Relaxed surfaces of NaNbTe2 (P63/mmc)

Miller indices refer to the conventional cell with roughly a = 3.8 Å, c = 16.1 Å. A slab's termination, or an adsorbate's site, needn't be the most stable one. Unless it was free, the lattice is the bulk crystal's, which may come from another functional.

A (0001) slab (4 Na, 4 Nb and 8 Te atoms), relaxed in r2SCAN:
16
Lattice="3.8241 0 0 0 6.6235 0 0 0 30.9193" pbc="T T F"
Na 0 6.617 7.721
Te 0 2.239 9.661
Te 1.912 5.491 9.7
Nb 0 0.024 11.422
Nb 1.912 3.287 11.429
Te 0 2.208 13.201
Te 1.912 5.52 13.178
Na 1.912 3.323 15.466
Na 0 6.612 15.453
Te 1.912 1.104 17.718
Te 0 4.416 17.741
Nb 0 0.024 19.49
Nb 1.912 3.287 19.497
Te 0 4.444 21.219
Te 1.912 1.072 21.258
Na 1.912 3.318 23.198

A (0001) slab (2 Na, 2 Nb and 4 Te atoms), relaxed in r2SCAN with the first 3 atoms held:
8
Lattice="3.8241 0 0 -1.912 3.3118 0 0 0 28.653" pbc="T T F"
Nb 0 0 11.435
Te 0 2.208 13.193
Na 0 0 15.46
Na 0 0 7.417
Te 0 2.208 9.675
Te 1.912 1.104 17.704
Nb 0 0 19.473
Te 1.912 1.104 21.227

A (10-12) slab (8 Na, 8 Nb and 16 Te atoms), relaxed in r2SCAN:
32
Lattice="3.8241 0 0 0 17.4085 0 0 0 27.0707" pbc="T T F"
Te 1.912 1.968 8.05
Na 0 8.006 8.535
Te 1.912 10.351 8.529
Te 1.912 5.659 8.74
Na 1.912 16.28 8.852
Nb 0 3.638 9.258
Te 1.912 13.445 10.084
Nb 0 11.319 10.342
Nb 1.912 2.099 10.874
Te 0 0.074 10.979
Na 1.912 6.297 11.733
Te 0 8.803 11.722
Na 0 14.783 12.106
Te 0 3.712 12.175
Te 0 11.983 13.067
Nb 1.912 9.972 13.473
Nb 0 1.137 13.597
Te 1.912 16.534 14.003
Te 1.912 7.396 14.895
Na 1.912 13.733 14.965
Te 1.912 2.305 15.349
Na 0 4.811 15.338
Te 1.912 11.034 16.091
Nb 0 9.01 16.197
Nb 1.912 17.198 16.729
Te 0 15.072 16.987
Nb 1.912 7.47 17.813
Na 0 12.237 18.219
Te 0 5.449 18.331
Te 0 0.758 18.542
Na 1.912 3.102 18.535
Te 0 9.141 19.021

A (10-10) slab (8 Na, 8 Nb and 16 Te atoms), relaxed in r2SCAN:
32
Lattice="3.8241 0 0 0 16.0993 0 0 0 28.067" pbc="T T F"
Na 0 8.614 7.22
Te 1.912 6.325 7.673
Te 1.912 2.634 8.411
Nb 0 4.616 8.949
Te 0 13.74 9.63
Te 0 10.263 9.653
Na 1.912 16.054 10.23
Na 1.912 7.93 10.415
Nb 1.912 12.045 10.806
Nb 1.912 3.646 11.028
Te 0 5.627 11.625
Te 0 1.809 11.951
Te 1.912 10.169 12.892
Te 1.912 13.677 13.082
Nb 0 3.804 13.945
Na 0 7.828 13.869
Nb 0 11.854 14.122
Na 0 15.878 14.198
Te 1.912 5.628 14.985
Te 1.912 2.12 15.175
Te 0 9.858 16.116
Te 0 13.677 16.442
Nb 1.912 11.696 17.039
Nb 1.912 3.995 17.261
Na 1.912 15.98 17.652
Na 1.912 8.004 17.837
Te 0 2.213 18.414
Te 0 5.69 18.437
Nb 0 12.666 19.118
Te 1.912 10.683 19.656
Te 1.912 14.375 20.394
Na 0 0.564 20.847
